Relaxed structures from a DFT study of a free-standing (111) film of 5 cation layers cut from polar orthorhombic (Pca21) ZrO2; polar axis c, in-plane lattice relaxed, with areas as cut, with 1 × (OH⁻ added on the positive face and H⁺ added on the negative face) per 46 Å² cell

They can include metastable forms, forms that only their symmetry keeps from distorting, and reference structures, such as a clean host or a free molecule. Many lattices were held, and may come from another functional. Learned potentials proposed many of the starting structures, and made any amorphous part.

A film (2 H, 41 O and 20 Zr atoms), relaxed in r2SCAN+rVV10:
63
Lattice="7.1749 0 0 3.5716 6.3778 0 0 0 29.9" pbc="T T F"
H 5.682 5.353 6.99
O 5.679 4.601 7.595
O 0.719 0.353 8.079
O 8.737 5.74 8.082
O 3.649 2.54 8.253
Zr 3.614 4.911 8.742
Zr 5.254 1.299 8.992
Zr 1.827 1.738 9.016
O 6.897 2.61 9.009
Zr 7.2 4.667 9.113
O 3.352 0.309 9.65
O 9.117 3.761 9.777
O 5.029 4.697 10.111
O 6.355 0.022 10.269
O 4.642 2.066 10.935
O 1.577 1.443 11.033
O 7.248 4.639 11.311
Zr 3.477 0.458 11.799
Zr 5.358 3.71 11.912
Zr 8.845 3.393 11.97
Zr 7.176 0.232 12.087
O 3.34 4.501 12.23
O 6.971 2.302 12.614
O 5.473 5.798 12.776
O 5.15 0.183 12.905
O 2.857 2.016 13.148
O 8.204 4.079 13.934
O 5.166 3.455 14.013
O 7.242 0.28 14.346
Zr 7.039 2.466 14.755
Zr 5.242 5.389 14.937
Zr 8.945 5.736 14.867
Zr 3.574 2.264 15.042
O 3.364 0.135 15.09
O 3.356 4.319 15.586
O 5.438 1.448 15.722
O 1.563 2.169 15.845
O 6.448 4.048 16.118
O 4.643 6.059 16.913
O 8.761 5.504 16.991
O 3.631 2.301 17.302
Zr 3.432 4.493 17.706
Zr 1.773 1.356 17.829
Zr 5.222 1.059 17.952
O 6.942 2.147 18.034
Zr 7.155 4.311 17.99
O 6.92 6.328 18.562
O 9.003 3.472 18.668
O 5.15 4.12 18.782
O 10.065 6.062 19.11
O 1.585 1.181 19.931
O 4.595 1.713 19.893
O 7.222 4.362 20.264
Zr 5.313 3.475 20.726
Zr 3.426 0.094 20.771
Zr 8.733 3.012 20.782
Zr 10.57 6.369 21.014
O 3.284 4.056 21.071
O 6.859 2.138 21.5
O 5.262 5.487 21.525
O 8.709 6.14 21.757
O 2.672 1.644 22.143
H 3.17 1.936 22.91

A film (2 H, 41 O and 20 Zr atoms), relaxed in r2SCAN+rVV10:
63
Lattice="7.1749 0 0 3.5716 6.3778 0 0 0 30" pbc="T T F"
H 5.698 5.353 6.989
O 5.696 4.598 7.59
O 0.736 0.35 8.072
O 8.751 5.741 8.08
O 3.661 2.538 8.248
Zr 3.627 4.91 8.738
Zr 5.265 1.298 8.99
Zr 1.84 1.736 9.012
O 6.911 2.607 9.008
Zr 7.214 4.665 9.111
O 3.365 0.308 9.65
O 9.131 3.761 9.774
O 5.043 4.693 10.106
O 6.373 0.02 10.264
O 4.657 2.064 10.934
O 1.591 1.444 11.031
O 7.261 4.638 11.311
Zr 3.49 0.458 11.799
Zr 5.37 3.71 11.909
Zr 8.858 3.393 11.971
Zr 7.188 0.233 12.084
O 3.353 4.501 12.228
O 6.983 2.301 12.614
O 5.484 5.799 12.773
O 5.163 0.183 12.903
O 2.871 2.017 13.147
O 8.218 4.079 13.932
O 5.178 3.457 14.012
O 7.252 0.279 14.347
Zr 7.049 2.466 14.754
Zr 5.253 5.389 14.935
Zr 8.955 5.735 14.867
Zr 3.583 2.266 15.042
O 3.376 0.136 15.087
O 3.369 4.319 15.592
O 5.446 1.45 15.722
O 1.575 2.168 15.84
O 6.462 4.048 16.116
O 4.667 6.052 16.917
O 8.77 5.508 16.987
O 3.639 2.301 17.31
Zr 3.443 4.495 17.715
Zr 1.78 1.358 17.827
Zr 5.232 1.058 17.946
O 6.95 2.148 18.023
Zr 7.156 4.312 17.993
O 6.941 6.329 18.575
O 9.002 3.481 18.665
O 5.161 4.119 18.799
O 10.081 6.075 19.093
O 1.6 1.19 19.915
O 4.625 1.71 19.914
O 7.219 4.351 20.279
Zr 3.447 0.097 20.771
Zr 8.746 3.016 20.782
Zr 5.317 3.469 20.754
O 3.308 4.073 21.005
Zr 10.58 6.365 21.003
O 6.902 2.125 21.53
O 5.281 5.517 21.564
O 8.733 6.097 21.742
O 2.793 1.707 22.145
H 2.515 1.396 23.011

A film (2 H, 41 O and 20 Zr atoms), relaxed in r2SCAN+rVV10:
63
Lattice="7.1749 0 0 3.5716 6.3778 0 0 0 30.1" pbc="T T F"
H 8.703 3.78 7.01
O 8.129 3.334 7.641
O 0.956 0.12 8.233
O 8.801 5.858 8.286
O 3.64 2.619 8.453
Zr 1.736 1.773 9.05
Zr 3.471 4.985 9.07
Zr 5.126 1.379 9.236
Zr 7.329 4.589 9.323
O 6.819 2.519 9.429
O 3.365 0.266 9.822
O 9.109 3.793 10.079
O 5.178 4.545 10.068
O 6.393 0.009 10.466
O 1.577 1.442 11.174
O 4.573 2.064 11.173
O 7.267 4.653 11.521
Zr 3.449 0.444 11.96
Zr 5.384 3.726 12.042
Zr 8.866 3.362 12.176
Zr 7.182 0.267 12.291
O 3.385 4.497 12.332
O 6.962 2.316 12.794
O 5.456 5.79 12.932
O 5.148 0.18 13.084
O 2.814 1.997 13.353
O 8.215 4.076 14.128
O 5.16 3.454 14.172
O 7.244 0.283 14.526
Zr 7.031 2.474 14.94
Zr 8.934 5.745 15.043
Zr 5.234 5.378 15.113
Zr 3.568 2.265 15.224
O 3.354 0.13 15.268
O 3.354 4.319 15.764
O 5.431 1.449 15.902
O 1.553 2.174 16.034
O 6.434 4.044 16.297
O 4.638 6.054 17.09
O 8.752 5.503 17.17
O 3.624 2.298 17.481
Zr 3.424 4.492 17.885
Zr 1.764 1.354 18.006
Zr 5.214 1.057 18.134
O 6.933 2.147 18.214
Zr 7.149 4.31 18.17
O 6.912 6.326 18.742
O 8.996 3.472 18.848
O 5.142 4.118 18.961
O 10.059 6.062 19.288
O 1.576 1.18 20.11
O 4.588 1.71 20.074
O 7.213 4.36 20.441
Zr 3.417 0.093 20.949
Zr 5.304 3.473 20.905
Zr 8.725 3.01 20.963
O 3.276 4.055 21.247
Zr 10.561 6.368 21.192
O 6.851 2.137 21.683
O 5.253 5.485 21.701
O 8.7 6.136 21.934
O 2.665 1.643 22.323
H 3.163 1.933 23.09

A film (2 H, 41 O and 20 Zr atoms), relaxed in r2SCAN+rVV10 with the lattice free:
63
Lattice="6.9857 0.0095 0 3.4859 6.3658 0 0 0 30.1" pbc="T T F"
H 5.531 5.337 6.975
O 5.488 4.628 7.626
O 8.522 5.614 8.079
O 0.498 0.384 8.186
O 3.57 2.512 8.243
Zr 3.508 4.8 8.756
Zr 5.204 1.21 8.991
Zr 1.783 1.715 9.061
O 6.71 2.629 9.073
Zr 7.011 4.65 9.178
O 3.275 0.306 9.643
O 8.919 3.712 9.845
O 4.892 4.714 10.165
O 9.526 6.359 10.405
O 4.475 2.104 10.975
O 1.528 1.397 11.076
O 7.092 4.638 11.359
Zr 3.43 0.452 11.825
Zr 8.632 3.352 12.044
Zr 5.222 3.703 11.982
Zr 6.991 0.233 12.175
O 3.258 4.501 12.336
O 6.793 2.303 12.672
O 5.38 5.774 12.857
O 5.007 0.225 13.039
O 2.762 1.987 13.244
O 7.978 4.094 14.012
O 5.035 3.432 14.096
O 7.084 0.299 14.422
Zr 6.87 2.463 14.837
Zr 5.125 5.358 15.028
Zr 8.722 5.73 14.984
Zr 3.484 2.259 15.148
O 3.273 0.153 15.235
O 3.279 4.316 15.685
O 5.33 1.441 15.848
O 1.521 2.196 15.991
O 6.268 4.03 16.249
O 4.519 6.074 17.025
O 8.532 5.495 17.113
O 3.565 2.319 17.423
Zr 3.363 4.489 17.825
Zr 1.732 1.364 17.979
Zr 5.095 1.045 18.093
Zr 6.965 4.32 18.133
O 6.758 2.18 18.208
O 6.747 6.338 18.711
O 8.797 3.48 18.829
O 5.011 4.163 18.973
O 9.793 6.056 19.274
O 4.48 1.746 20.047
O 1.53 1.18 20.099
O 7.061 4.393 20.428
Zr 3.353 0.119 20.943
Zr 5.18 3.492 20.922
Zr 8.518 3.021 20.957
Zr 6.827 0.025 21.187
O 3.195 4.106 21.285
O 6.686 2.19 21.718
O 5.153 5.507 21.744
O 8.495 6.197 21.995
O 2.636 1.674 22.319
H 3.103 1.904 23.125
